Relaxed structures from a DFT study of Fe in place of Ti paired with a vacancy of O at the 180° domain wall on (100) in tetragonal PbTiO3

They can include metastable forms and reference structures, such as a clean host or a free molecule. Learned potentials proposed many of the starting structures, and made any amorphous part.

The defect with the wall at one place (FeO107Pb36Ti35, charge +1, net moment 5 μB), relaxed in r2SCAN+rVV10:
179
Lattice="8.2658 0 0 0 7.8106 0 0.0004 0.0001 35.1343" pbc="T T T"
Pb 4.101 0.193 0.014
Pb 8.234 0.191 0.014
O 2.053 1.871 0.002
O 6.184 1.871 0.001
Pb 4.101 4.099 0.012
Pb 8.235 4.099 0.012
O 2.054 5.777 0.001
O 6.183 5.777 0.001
O 0.086 1.924 1.921
O 4.219 1.924 1.922
Ti 1.897 2.01 1.947
Ti 6.03 2.01 1.948
O 0.086 5.83 1.92
O 4.219 5.83 1.922
Ti 1.897 5.916 1.946
Ti 6.03 5.915 1.947
O 2.159 3.884 1.964
O 6.292 3.884 1.964
O 2.16 7.789 1.963
O 6.293 7.789 1.963
Pb 3.779 0.036 3.904
Pb 7.912 0.036 3.903
O 2.195 1.929 3.907
O 6.328 1.929 3.907
Pb 3.779 3.942 3.904
Pb 7.912 3.942 3.903
O 2.194 5.835 3.907
O 6.329 5.835 3.907
O 0.103 1.938 5.859
O 4.236 1.938 5.859
Ti 1.875 1.963 5.853
Ti 6.009 1.963 5.853
O 2.199 3.895 5.86
O 6.332 3.895 5.86
O 0.103 5.843 5.861
O 4.236 5.844 5.858
Ti 1.876 5.868 5.854
Ti 6.008 5.868 5.854
O 2.199 7.8 5.861
O 6.332 7.8 5.86
Pb 3.781 0.036 7.795
Pb 7.913 0.035 7.796
O 2.197 1.93 7.81
O 6.33 1.93 7.81
Pb 3.781 3.942 7.795
Pb 7.914 3.944 7.795
O 2.2 5.834 7.81
O 6.328 5.835 7.811
O 0.089 1.926 9.797
O 4.224 1.926 9.797
Ti 1.899 2.01 9.758
Ti 6.035 2.011 9.759
O 2.168 3.884 9.758
O 6.299 3.885 9.757
O 0.09 5.83 9.793
O 4.224 5.831 9.803
Ti 1.9 5.916 9.762
Ti 6.035 5.916 9.764
O 2.166 7.79 9.756
O 6.299 7.789 9.757
Pb 4.086 0.19 11.681
Pb 8.223 0.19 11.685
O 2.062 1.871 11.711
O 6.196 1.872 11.714
Pb 4.08 4.091 11.678
Pb 8.221 4.098 11.684
O 2.056 5.777 11.715
O 6.207 5.777 11.717
O 4.008 1.918 13.638
O 8.141 1.919 13.64
Ti 2.198 2.004 13.641
Ti 6.33 2.004 13.64
O 4.013 5.826 13.637
Ti 6.322 5.908 13.649
O 1.944 3.88 13.685
O 6.071 3.879 13.695
O 8.139 5.823 13.667
Ti 2.201 5.908 13.651
O 1.94 7.783 13.685
O 6.072 7.785 13.692
Pb 0.306 0.004 15.576
Pb 4.438 0.012 15.576
O 1.902 1.923 15.621
O 6.02 1.923 15.625
Pb 4.434 3.949 15.576
Pb 0.302 3.959 15.576
O 1.91 5.83 15.63
O 5.993 5.834 15.628
Ti 2.177 1.949 17.529
Ti 6.348 1.947 17.528
O 8.105 5.842 17.514
O 3.964 1.937 17.61
O 8.119 1.937 17.568
O 1.875 3.886 17.591
O 6.003 3.888 17.578
O 3.961 5.842 17.643
Ti 2.185 5.854 17.595
Ti 6.343 5.853 17.577
O 1.875 7.8 17.59
O 6.003 7.8 17.582
Pb 4.402 0.076 19.424
Pb 4.404 3.812 19.424
Pb 0.298 0.023 19.492
O 1.849 1.938 19.516
O 5.99 1.94 19.517
Pb 0.299 3.862 19.492
O 1.772 5.844 19.538
O 6.126 5.842 19.55
Ti 2.16 1.94 21.47
O 3.942 1.94 21.473
Ti 6.335 1.941 21.471
O 8.094 1.94 21.473
O 1.788 3.899 21.472
O 6.093 3.916 21.474
Fe 2.219 5.846 21.47
O 4.081 5.846 21.47
Ti 5.87 5.846 21.47
O 1.788 7.792 21.473
O 6.094 7.774 21.472
Pb 0.295 0.022 23.448
O 1.846 1.941 23.428
O 5.987 1.94 23.427
Pb 0.295 3.858 23.448
O 1.771 5.845 23.406
O 6.122 5.846 23.394
Pb 4.4 0.072 23.515
Pb 4.4 3.808 23.514
O 3.958 1.94 25.33
Ti 2.18 5.846 25.345
O 3.955 5.846 25.298
Ti 2.172 1.941 25.412
Ti 6.343 1.941 25.412
O 8.112 1.94 25.371
O 1.87 3.889 25.356
O 5.997 3.889 25.365
Ti 6.338 5.846 25.361
O 8.099 5.846 25.424
O 1.87 7.803 25.355
O 5.998 7.802 25.366
O 1.892 1.938 27.325
O 6.01 1.939 27.321
O 1.898 5.845 27.316
O 5.985 5.844 27.319
Pb 0.298 3.924 27.361
Pb 4.429 3.915 27.361
Pb 0.299 7.779 27.361
Pb 4.43 7.788 27.361
O 3.979 1.938 29.285
O 8.112 1.938 29.281
Ti 2.21 1.951 29.298
Ti 6.342 1.95 29.298
O 1.887 3.893 29.271
O 6.016 3.892 29.265
O 3.984 5.843 29.284
O 8.11 5.843 29.257
Ti 2.212 5.856 29.287
Ti 6.335 5.856 29.288
O 1.887 7.797 29.272
O 6.016 7.798 29.264
O 1.892 1.928 31.229
O 6.029 1.927 31.227
O 1.889 5.832 31.225
O 6.033 5.832 31.224
Pb 0.308 0.029 31.252
Pb 4.44 0.031 31.254
Pb 0.308 3.936 31.252
Pb 4.44 3.935 31.255
O 4.007 1.922 33.209
O 8.141 1.922 33.212
Ti 2.195 2.007 33.2
Ti 6.33 2.007 33.2
O 1.937 3.881 33.166
O 6.071 3.881 33.166
O 4.007 5.826 33.205
O 8.141 5.827 33.213
Ti 2.195 5.912 33.196
Ti 6.329 5.912 33.197
O 1.937 7.786 33.165
O 6.071 7.786 33.166

The defect with the wall at one place (FeO107Pb36Ti35, charge +1, net moment 5 μB), relaxed in r2SCAN+rVV10:
179
Lattice="8.2658 0 0 0 7.8106 0 0.0004 0.0001 35.1343" pbc="T T T"
O 2.011 1.872 -0.001
O 6.148 1.873 0.003
O 2.002 5.78 0.002
O 6.154 5.78 0.006
O 0.068 1.92 1.933
O 4.2 1.921 1.922
Ti 1.879 2.004 1.93
Ti 6.011 2.004 1.928
O 4.201 5.827 1.922
Ti 1.881 5.91 1.944
Ti 6.013 5.908 1.929
O 2.136 3.881 1.971
O 6.267 3.881 1.982
O 0.065 5.825 1.956
O 2.137 7.786 1.973
O 6.268 7.784 1.981
Pb 3.771 0.008 3.869
Pb 7.905 0.016 3.862
O 2.187 1.927 3.903
O 6.309 1.925 3.918
Pb 7.908 3.948 3.864
Pb 3.774 3.95 3.869
O 2.214 5.833 3.905
O 6.299 5.833 3.929
Ti 1.872 1.948 5.812
Ti 6.014 1.948 5.826
O 0.095 5.843 5.825
O 0.097 1.937 5.863
O 4.236 1.938 5.883
O 2.197 3.888 5.85
O 6.343 3.89 5.896
O 4.259 5.843 5.905
Ti 1.863 5.853 5.872
Ti 6.027 5.853 5.859
O 2.198 7.803 5.85
O 6.342 7.8 5.896
Pb 3.755 0.048 7.751
Pb 7.933 0.037 7.752
O 2.202 1.94 7.797
O 6.374 1.941 7.814
Pb 3.753 3.84 7.751
Pb 7.933 3.849 7.753
O 2.13 5.845 7.799
O 6.434 5.846 7.873
O 0.094 1.942 9.761
Ti 1.861 1.941 9.76
O 4.292 1.942 9.761
Ti 6.06 1.942 9.759
O 2.159 3.885 9.761
O 6.406 3.934 9.762
Fe 2.254 5.847 9.759
O 4.194 5.846 9.76
Ti 5.954 5.847 9.759
O 2.159 7.809 9.762
O 6.407 7.759 9.762
O 6.437 5.846 11.65
O 2.204 1.942 11.724
O 6.378 1.943 11.708
O 2.133 5.846 11.722
Pb 3.756 0.046 11.767
Pb 7.936 0.036 11.764
Pb 3.757 3.837 11.766
Pb 7.937 3.847 11.765
O 4.243 1.941 13.634
O 6.349 3.892 13.629
Ti 1.868 5.848 13.646
O 4.266 5.847 13.611
O 6.349 7.802 13.628
O 0.103 1.941 13.655
Ti 1.878 1.943 13.707
Ti 6.019 1.942 13.692
O 2.203 3.889 13.673
O 0.101 5.846 13.693
Ti 6.033 5.848 13.657
O 2.202 7.804 13.671
O 2.198 1.94 15.619
O 6.319 1.939 15.606
Pb 3.779 3.918 15.648
O 2.223 5.846 15.618
O 6.311 5.846 15.596
Pb 3.778 7.786 15.648
Pb 7.915 3.914 15.651
Pb 7.914 7.792 15.651
O 0.095 5.844 17.546
O 0.097 1.939 17.567
O 4.229 1.939 17.577
Ti 1.868 1.951 17.588
Ti 5.998 1.951 17.586
O 2.191 3.893 17.561
O 6.324 3.895 17.554
O 4.23 5.845 17.576
Ti 1.87 5.856 17.573
Ti 6.001 5.856 17.584
O 2.191 7.799 17.56
O 6.323 7.798 17.555
Pb 3.767 0.027 19.541
Pb 7.902 0.031 19.541
O 2.18 1.928 19.519
O 6.317 1.929 19.515
Pb 3.767 3.937 19.543
Pb 7.902 3.933 19.543
O 2.177 5.834 19.516
O 6.319 5.834 19.512
O 0.068 1.923 21.498
O 4.202 1.924 21.5
Ti 1.879 2.007 21.488
Ti 6.013 2.007 21.489
O 2.136 3.882 21.457
O 6.271 3.882 21.453
O 0.067 5.829 21.501
O 4.203 5.829 21.497
Ti 1.879 5.913 21.485
Ti 6.015 5.913 21.489
O 2.139 7.788 21.457
O 6.273 7.788 21.452
Pb 4.097 0.191 23.434
Pb 8.232 0.191 23.437
O 2.024 1.874 23.425
O 6.158 1.873 23.424
Pb 4.112 4.098 23.434
Pb 8.252 4.096 23.439
O 2.024 5.778 23.425
O 6.154 5.78 23.424
O 3.99 1.926 25.344
O 8.122 1.926 25.344
O 3.99 5.832 25.346
O 8.122 5.832 25.343
Ti 2.179 2.01 25.37
Ti 6.311 2.011 25.369
O 1.914 3.885 25.387
O 6.048 3.885 25.386
Ti 2.18 5.916 25.37
Ti 6.311 5.916 25.37
O 1.917 7.791 25.386
O 6.05 7.79 25.387
Pb 0.297 0.036 27.326
Pb 4.43 0.037 27.325
O 1.881 1.931 27.33
O 6.014 1.931 27.33
Pb 0.297 3.942 27.328
Pb 4.43 3.941 27.328
O 1.88 5.837 27.33
O 6.015 5.835 27.33
O 3.973 1.939 29.282
O 8.106 1.94 29.281
Ti 2.201 1.962 29.276
Ti 6.334 1.962 29.276
O 1.877 3.896 29.282
O 6.01 3.896 29.284
O 3.973 5.845 29.281
O 8.105 5.845 29.283
Ti 2.201 5.868 29.277
Ti 6.333 5.868 29.276
O 1.877 7.802 29.283
O 6.01 7.801 29.283
Pb 0.296 0.034 31.218
Pb 4.429 0.035 31.219
O 1.879 1.932 31.232
O 6.012 1.931 31.233
Pb 0.296 3.942 31.218
Pb 4.429 3.94 31.219
O 1.881 5.836 31.233
O 6.01 5.837 31.234
O 3.986 1.927 33.22
O 8.119 1.928 33.221
Ti 2.177 2.01 33.18
Ti 6.308 2.011 33.183
O 1.91 3.886 33.181
O 6.042 3.885 33.181
O 3.986 5.833 33.226
O 8.118 5.831 33.216
Ti 2.175 5.916 33.187
Ti 6.308 5.916 33.184
O 1.908 7.792 33.178
O 6.044 7.79 33.179
Pb 4.118 0.188 35.11
Pb 8.26 0.189 35.102
Pb 4.115 4.091 35.107
Pb 8.263 4.095 35.102

The defect with the wall at one place (FeO107Pb36Ti35, charge +1, net moment 5 μB), relaxed in r2SCAN+rVV10:
179
Lattice="8.2658 0 0 0 7.8106 0 0.0004 0.0001 35.1343" pbc="T T T"
O 2.006 1.877 0.004
O 6.139 1.877 0.004
O 2.005 5.783 0.005
O 6.14 5.783 0.004
O 0.06 1.924 1.935
O 4.193 1.924 1.935
Ti 1.872 2.008 1.933
Ti 6.005 2.008 1.934
O 0.06 5.829 1.937
O 4.193 5.829 1.934
Ti 1.872 5.914 1.935
Ti 6.005 5.913 1.934
O 2.128 3.884 1.978
O 6.26 3.885 1.977
O 2.127 7.79 1.979
O 6.26 7.79 1.979
Pb 3.764 0.035 3.869
Pb 7.897 0.036 3.869
O 2.176 1.931 3.914
O 6.309 1.931 3.915
Pb 3.765 3.943 3.869
Pb 7.897 3.942 3.869
O 2.178 5.835 3.916
O 6.306 5.834 3.916
Ti 1.866 1.961 5.837
Ti 5.999 1.96 5.839
Ti 1.865 5.865 5.842
Ti 6.001 5.865 5.842
O 0.094 1.941 5.867
O 4.226 1.94 5.868
O 2.189 3.897 5.876
O 6.322 3.896 5.879
O 0.092 5.846 5.863
O 4.228 5.845 5.875
O 2.188 7.802 5.875
O 6.322 7.802 5.874
Pb 3.778 0.021 7.758
Pb 7.91 0.022 7.761
O 2.198 1.936 7.818
O 6.332 1.933 7.819
Pb 3.779 3.933 7.76
Pb 7.908 3.927 7.763
O 2.189 5.843 7.823
O 6.339 5.844 7.821
Ti 1.905 1.995 9.743
Ti 6.032 1.991 9.75
O 0.107 1.931 9.804
O 4.236 1.931 9.805
O 2.188 3.893 9.78
O 6.322 3.891 9.771
O 0.106 5.847 9.84
O 4.229 5.841 9.793
Ti 1.914 5.892 9.763
Ti 6.033 5.893 9.76
O 2.196 7.797 9.784
O 6.325 7.795 9.782
Pb 3.986 0.099 11.625
Pb 8.138 0.093 11.618
Pb 8.142 4.042 11.645
O 2.124 1.897 11.716
O 6.251 1.902 11.715
Pb 4.014 4.056 11.656
O 2.158 5.811 11.725
O 6.206 5.797 11.718
Ti 2.178 1.987 13.616
Ti 6.364 1.979 13.617
O 8.161 5.837 13.597
O 4.013 1.931 13.709
O 8.175 1.927 13.664
O 1.96 3.88 13.7
O 6.093 3.878 13.693
O 4.013 5.822 13.749
Ti 2.194 5.894 13.69
Ti 6.36 5.891 13.667
O 1.975 7.793 13.708
O 6.09 7.792 13.696
Pb 4.407 0.11 15.484
Pb 4.426 3.835 15.485
Pb 0.318 0.044 15.577
O 1.884 1.934 15.624
O 6.026 1.933 15.625
Pb 0.321 3.881 15.572
O 1.791 5.838 15.641
O 6.182 5.828 15.658
Ti 5.894 5.86 17.549
Ti 2.183 1.948 17.557
O 3.967 1.937 17.577
O 8.119 1.941 17.573
Ti 6.357 1.954 17.555
O 1.811 3.9 17.578
O 6.12 3.915 17.591
O 4.105 5.847 17.55
Fe 2.241 5.852 17.561
O 1.808 7.793 17.578
O 6.123 7.772 17.586
Pb 0.312 0.031 19.53
O 1.86 1.942 19.532
O 6.003 1.939 19.532
Pb 0.314 3.859 19.532
O 1.794 5.847 19.505
O 6.128 5.844 19.5
Pb 4.423 0.079 19.589
Pb 4.43 3.818 19.586
O 3.971 1.942 21.434
Ti 2.192 5.85 21.432
O 3.966 5.848 21.407
Ti 6.349 5.85 21.446
Ti 2.187 1.944 21.499
Ti 6.352 1.944 21.501
O 8.121 1.943 21.473
O 1.88 3.892 21.462
O 6.008 3.892 21.473
O 8.11 5.848 21.523
O 1.88 7.805 21.462
O 6.008 7.804 21.473
O 1.896 1.944 23.425
O 6.013 1.943 23.423
Pb 0.302 3.922 23.439
Pb 4.433 3.915 23.438
O 1.901 5.849 23.419
O 5.99 5.848 23.422
Pb 0.303 7.779 23.438
Pb 4.433 7.786 23.439
Ti 2.208 1.946 25.383
O 3.976 1.944 25.384
Ti 6.34 1.946 25.383
O 8.108 1.945 25.379
O 1.885 3.898 25.378
O 6.014 3.897 25.372
O 3.98 5.85 25.382
O 8.108 5.85 25.357
Ti 2.209 5.852 25.372
Ti 6.334 5.852 25.372
O 1.885 7.802 25.378
O 6.014 7.803 25.372
O 1.881 1.944 27.331
O 6.018 1.944 27.33
Pb 0.301 3.905 27.327
Pb 4.432 3.904 27.328
O 1.879 5.849 27.329
O 6.022 5.849 27.328
Pb 0.301 7.809 27.327
Pb 4.432 7.809 27.329
O 3.974 1.944 29.287
O 8.107 1.944 29.289
Ti 2.202 1.956 29.282
Ti 6.336 1.956 29.282
O 1.879 3.898 29.283
O 6.012 3.898 29.284
O 3.974 5.849 29.284
O 8.107 5.849 29.29
Ti 2.202 5.861 29.278
Ti 6.336 5.861 29.279
O 1.879 7.804 29.283
O 6.013 7.803 29.284
Pb 0.295 0.032 31.219
Pb 4.428 0.032 31.219
O 1.879 1.934 31.235
O 6.011 1.935 31.235
Pb 0.295 3.94 31.22
Pb 4.428 3.939 31.219
O 1.88 5.84 31.235
O 6.01 5.84 31.234
O 3.983 1.93 33.223
O 8.115 1.93 33.223
Ti 2.173 2.012 33.186
Ti 6.306 2.012 33.186
O 1.907 3.888 33.182
O 6.039 3.889 33.182
O 3.983 5.836 33.224
O 8.115 5.836 33.221
Ti 2.173 5.917 33.186
Ti 6.306 5.917 33.186
O 1.906 7.794 33.182
O 6.039 7.794 33.181
Pb 4.121 0.19 35.107
Pb 8.253 0.19 35.107
Pb 4.119 4.095 35.108
Pb 8.253 4.096 35.108

The defect with the wall at one place (FeO107Pb36Ti35, charge +1, net moment 5 μB), relaxed in r2SCAN+rVV10:
179
Lattice="8.2658 0 0 0 7.8106 0 0.0004 0.0001 35.1343" pbc="T T T"
O 2.029 1.878 0.002
O 6.163 1.878 0.002
O 2.028 5.784 0.002
O 6.163 5.784 0.002
O 0.068 1.929 1.926
O 4.201 1.929 1.924
Ti 1.88 2.013 1.939
Ti 6.013 2.014 1.939
O 0.068 5.834 1.927
O 4.201 5.834 1.924
Ti 1.88 5.919 1.941
Ti 6.012 5.919 1.938
O 2.139 3.888 1.968
O 6.272 3.888 1.97
O 2.139 7.794 1.969
O 6.271 7.793 1.97
Pb 3.763 0.035 3.889
Pb 7.897 0.037 3.887
O 2.177 1.935 3.908
O 6.309 1.935 3.91
Pb 3.763 3.942 3.888
Pb 7.897 3.942 3.888
O 2.178 5.84 3.909
O 6.308 5.84 3.91
Ti 1.858 1.958 5.842
Ti 5.99 1.958 5.843
Ti 1.856 5.863 5.847
Ti 5.992 5.863 5.842
O 0.086 1.945 5.857
O 4.219 1.945 5.858
O 2.179 3.9 5.864
O 6.315 3.9 5.869
O 0.085 5.85 5.856
O 4.221 5.85 5.861
O 2.179 7.805 5.864
O 6.314 7.805 5.869
Pb 3.764 0.001 7.781
Pb 7.9 0.005 7.78
O 2.178 1.946 7.81
O 6.317 1.946 7.815
Pb 3.764 3.91 7.781
Pb 7.9 3.905 7.781
O 2.175 5.851 7.814
O 6.32 5.851 7.818
Ti 1.863 1.951 9.742
Ti 5.993 1.951 9.746
Ti 5.997 5.856 9.743
O 0.091 1.947 9.772
O 4.224 1.947 9.761
O 2.187 3.9 9.771
O 6.318 3.901 9.778
O 0.091 5.852 9.796
Ti 1.865 5.856 9.757
O 4.228 5.853 9.758
O 2.187 7.806 9.772
O 6.318 7.804 9.778
O 2.189 1.947 11.71
O 6.31 1.946 11.726
Pb 3.77 3.916 11.668
Pb 7.903 3.907 11.668
O 2.227 5.853 11.714
O 6.3 5.853 11.739
Pb 3.77 7.794 11.667
Pb 7.903 7.803 11.668
Ti 1.863 1.948 13.63
O 0.086 5.853 13.643
O 2.193 0 13.653
O 0.079 1.947 13.686
O 4.223 1.948 13.711
Ti 6.013 1.948 13.655
O 2.193 3.896 13.654
O 6.33 3.898 13.703
Ti 1.859 5.853 13.685
Ti 6.051 5.853 13.672
O 6.33 7.807 13.705
O 4.272 5.853 13.769
Pb 3.802 0.035 15.511
Pb 3.804 3.855 15.513
Pb 7.981 0.037 15.565
O 2.137 1.948 15.591
O 6.293 1.949 15.618
Pb 7.983 3.857 15.564
O 2.112 5.854 15.594
O 6.474 5.851 15.688
O 4.133 5.854 17.513
Ti 2.174 1.946 17.572
O 3.991 1.948 17.607
O 8.146 1.948 17.603
Ti 6.352 1.951 17.585
O 1.896 3.907 17.569
O 6.231 3.936 17.573
Fe 2.234 5.852 17.577
Ti 5.914 5.855 17.559
O 1.895 7.799 17.569
O 6.231 7.769 17.571
Pb 0.322 0.036 19.527
O 1.872 1.948 19.536
O 6.013 1.947 19.53
Pb 0.323 3.86 19.527
O 1.804 5.854 19.506
O 6.123 5.853 19.49
Pb 4.41 0.083 19.608
Pb 4.41 3.815 19.608
O 3.978 1.948 21.417
Ti 2.195 5.855 21.442
O 3.971 5.853 21.4
Ti 6.354 5.855 21.449
O 1.891 0 21.459
O 6.015 0 21.464
Ti 2.189 1.95 21.509
Ti 6.361 1.95 21.51
O 8.132 1.948 21.463
O 1.891 3.897 21.459
O 6.015 3.896 21.464
O 8.116 5.854 21.513
O 1.904 1.948 23.423
O 6.022 1.948 23.419
O 1.905 5.853 23.416
O 5.998 5.853 23.415
Pb 0.309 3.929 23.453
Pb 4.441 3.923 23.453
Pb 0.309 7.783 23.453
Pb 4.442 7.79 23.453
O 3.985 1.948 25.379
O 8.117 1.948 25.374
Ti 2.217 1.951 25.392
Ti 6.349 1.951 25.391
O 1.893 3.902 25.371
O 6.022 3.901 25.364
Ti 2.217 5.856 25.381
O 3.989 5.854 25.374
Ti 6.342 5.856 25.38
O 8.116 5.854 25.351
O 1.893 7.806 25.371
O 6.022 7.807 25.364
Pb 0.31 0.002 27.342
Pb 4.442 0.003 27.345
O 1.891 1.947 27.328
O 6.028 1.947 27.326
Pb 0.31 3.908 27.342
Pb 4.442 3.908 27.344
O 1.889 5.853 27.324
O 6.031 5.853 27.323
O 3.985 1.947 29.281
O 8.118 1.946 29.284
Ti 2.213 1.959 29.29
Ti 6.348 1.959 29.291
O 1.89 3.901 29.276
O 6.024 3.901 29.276
Ti 2.213 5.864 29.286
O 3.985 5.852 29.279
Ti 6.347 5.864 29.286
O 8.118 5.852 29.285
O 1.89 7.806 29.276
O 6.024 7.806 29.276
Pb 0.307 0.035 31.236
Pb 4.44 0.036 31.237
O 1.892 1.936 31.231
O 6.024 1.936 31.23
Pb 0.306 3.943 31.237
Pb 4.439 3.943 31.236
O 1.892 5.842 31.23
O 6.023 5.842 31.23
O 3.997 1.931 33.217
O 8.13 1.931 33.216
Ti 2.186 2.015 33.193
Ti 6.319 2.015 33.194
O 1.925 3.89 33.173
O 6.058 3.89 33.172
O 3.997 5.836 33.217
O 8.13 5.836 33.215
Ti 2.186 5.92 33.193
Ti 6.319 5.92 33.192
O 1.924 7.795 33.173
O 6.057 7.795 33.173
Pb 4.107 0.197 35.128
Pb 8.241 0.197 35.127
Pb 4.104 4.102 35.129
Pb 8.241 4.103 35.129

The defect with the wall at one place (FeO107Pb36Ti35, charge +1, net moment 5 μB), relaxed in r2SCAN+rVV10:
179
Lattice="8.2658 0 0 0 7.8106 0 0.0004 0.0001 35.1343" pbc="T T T"
Pb 4.095 0.193 0.02
Pb 8.227 0.193 0.022
O 2.064 1.88 -0.003
O 6.197 1.879 -0.002
Pb 4.095 4.098 0.021
Pb 8.228 4.099 0.021
O 2.063 5.785 -0.003
O 6.198 5.785 -0.002
O 0.089 1.933 1.915
O 4.222 1.933 1.914
Ti 1.899 2.015 1.946
Ti 6.031 2.015 1.947
O 0.089 5.838 1.916
O 4.222 5.838 1.913
Ti 1.899 5.92 1.948
Ti 6.032 5.92 1.946
O 2.164 3.891 1.956
O 6.297 3.891 1.957
O 2.163 7.797 1.956
O 6.297 7.796 1.957
Pb 3.775 0.035 3.911
Pb 7.908 0.036 3.911
O 2.192 1.938 3.901
O 6.324 1.938 3.902
Pb 3.775 3.943 3.911
Pb 7.908 3.943 3.91
O 2.193 5.843 3.902
O 6.323 5.843 3.903
O 0.094 1.948 5.848
O 4.227 1.948 5.849
Ti 1.865 1.96 5.849
O 0.093 5.853 5.848
Ti 5.998 1.96 5.851
O 2.188 3.902 5.852
O 6.322 3.902 5.856
Ti 1.864 5.865 5.855
O 4.228 5.853 5.852
Ti 5.999 5.865 5.852
O 2.188 7.808 5.852
O 6.322 7.808 5.856
Pb 3.765 0.002 7.802
Pb 7.9 0.005 7.803
O 2.18 1.949 7.803
O 6.319 1.949 7.807
Pb 3.766 3.911 7.802
Pb 7.9 3.908 7.803
O 2.179 5.854 7.807
O 6.32 5.854 7.81
Ti 1.858 1.952 9.746
O 0.088 1.95 9.76
O 4.221 1.95 9.75
Ti 5.988 1.952 9.751
O 2.182 3.903 9.76
O 6.314 3.904 9.764
O 0.086 5.855 9.782
Ti 1.86 5.857 9.764
O 4.221 5.855 9.754
Ti 5.992 5.857 9.754
O 2.182 7.808 9.76
O 6.314 7.807 9.764
O 2.18 1.95 11.705
O 6.3 1.95 11.717
Pb 3.761 3.925 11.693
Pb 7.895 3.919 11.692
O 2.206 5.855 11.707
O 6.295 5.855 11.726
Pb 3.761 7.786 11.693
Pb 7.894 7.793 11.692
O 2.177 0.003 13.649
Ti 1.85 1.949 13.621
Ti 5.99 1.949 13.641
O 2.177 3.897 13.65
O 0.074 5.855 13.635
O 6.317 0 13.687
O 0.076 1.95 13.671
O 4.213 1.95 13.699
O 6.317 3.9 13.687
Ti 1.843 5.854 13.697
O 4.241 5.855 13.715
Ti 6.009 5.854 13.684
Pb 7.9 0.044 15.583
Pb 3.725 0.052 15.573
O 2.166 1.949 15.596
O 6.338 1.949 15.606
Pb 3.724 3.845 15.573
Pb 7.9 3.853 15.583
O 2.116 5.854 15.601
O 6.4 5.855 15.668
O 0.026 1.949 17.547
O 4.233 1.949 17.535
Ti 1.829 1.949 17.553
Ti 6.04 1.947 17.567
O 2.001 3.904 17.561
O 6.301 3.942 17.555
Fe 2.226 5.854 17.596
O 4.135 5.854 17.587
Ti 5.91 5.853 17.578
O 2 7.804 17.561
O 6.301 7.768 17.555
O 1.911 1.949 19.527
O 6.059 1.949 19.532
O 1.724 5.853 19.498
O 6.154 5.855 19.488
Pb 0.236 0.023 19.566
Pb 4.321 0.08 19.648
Pb 4.319 3.812 19.647
Pb 0.235 3.87 19.566
O 3.944 5.853 21.338
O 3.968 1.948 21.404
O 8.128 1.948 21.447
O 1.879 3.898 21.442
Ti 2.159 5.851 21.45
O 1.879 7.809 21.442
Ti 2.163 1.946 21.499
Ti 6.345 1.946 21.498
O 6 3.898 21.455
Ti 6.332 5.851 21.457
O 8.101 5.853 21.51
O 6 7.809 21.456
O 1.894 1.948 23.413
O 6.013 1.948 23.412
O 1.903 5.853 23.401
O 5.974 5.853 23.405
Pb 0.297 3.919 23.48
Pb 4.433 3.909 23.474
Pb 0.297 7.786 23.48
Pb 4.433 7.796 23.474
O 8.109 5.852 25.333
Ti 2.212 1.948 25.396
O 3.982 1.947 25.367
Ti 6.343 1.948 25.395
O 8.114 1.947 25.361
O 1.889 3.901 25.357
O 6.018 3.9 25.35
Ti 2.214 5.853 25.39
O 3.985 5.852 25.371
Ti 6.334 5.853 25.386
O 1.889 7.804 25.357
O 6.018 7.806 25.35
O 1.893 1.945 27.319
O 6.03 1.945 27.318
O 1.888 5.851 27.315
O 6.035 5.851 27.314
Pb 0.31 0 27.364
Pb 4.442 0.001 27.365
Pb 0.31 3.905 27.363
Pb 4.442 3.905 27.365
O 3.993 1.944 29.272
O 8.127 1.944 29.274
Ti 2.221 1.957 29.298
Ti 6.355 1.957 29.297
O 1.899 3.899 29.262
O 6.033 3.899 29.263
O 3.993 5.849 29.268
O 8.127 5.849 29.276
Ti 2.22 5.862 29.295
Ti 6.355 5.862 29.295
O 1.899 7.804 29.262
O 6.033 7.804 29.263
O 1.907 1.933 31.223
O 6.039 1.933 31.223
O 1.908 5.839 31.222
O 6.038 5.839 31.222
Pb 0.318 0.034 31.259
Pb 4.451 0.035 31.258
Pb 0.318 3.942 31.259
Pb 4.451 3.941 31.258
O 4.018 1.927 33.205
O 8.151 1.928 33.204
Ti 2.206 2.011 33.2
Ti 6.339 2.011 33.2
O 1.95 3.887 33.16
O 6.082 3.887 33.16
O 4.018 5.833 33.205
O 8.15 5.833 33.202
Ti 2.206 5.916 33.2
Ti 6.338 5.916 33.199
O 1.95 7.792 33.16
O 6.082 7.792 33.16
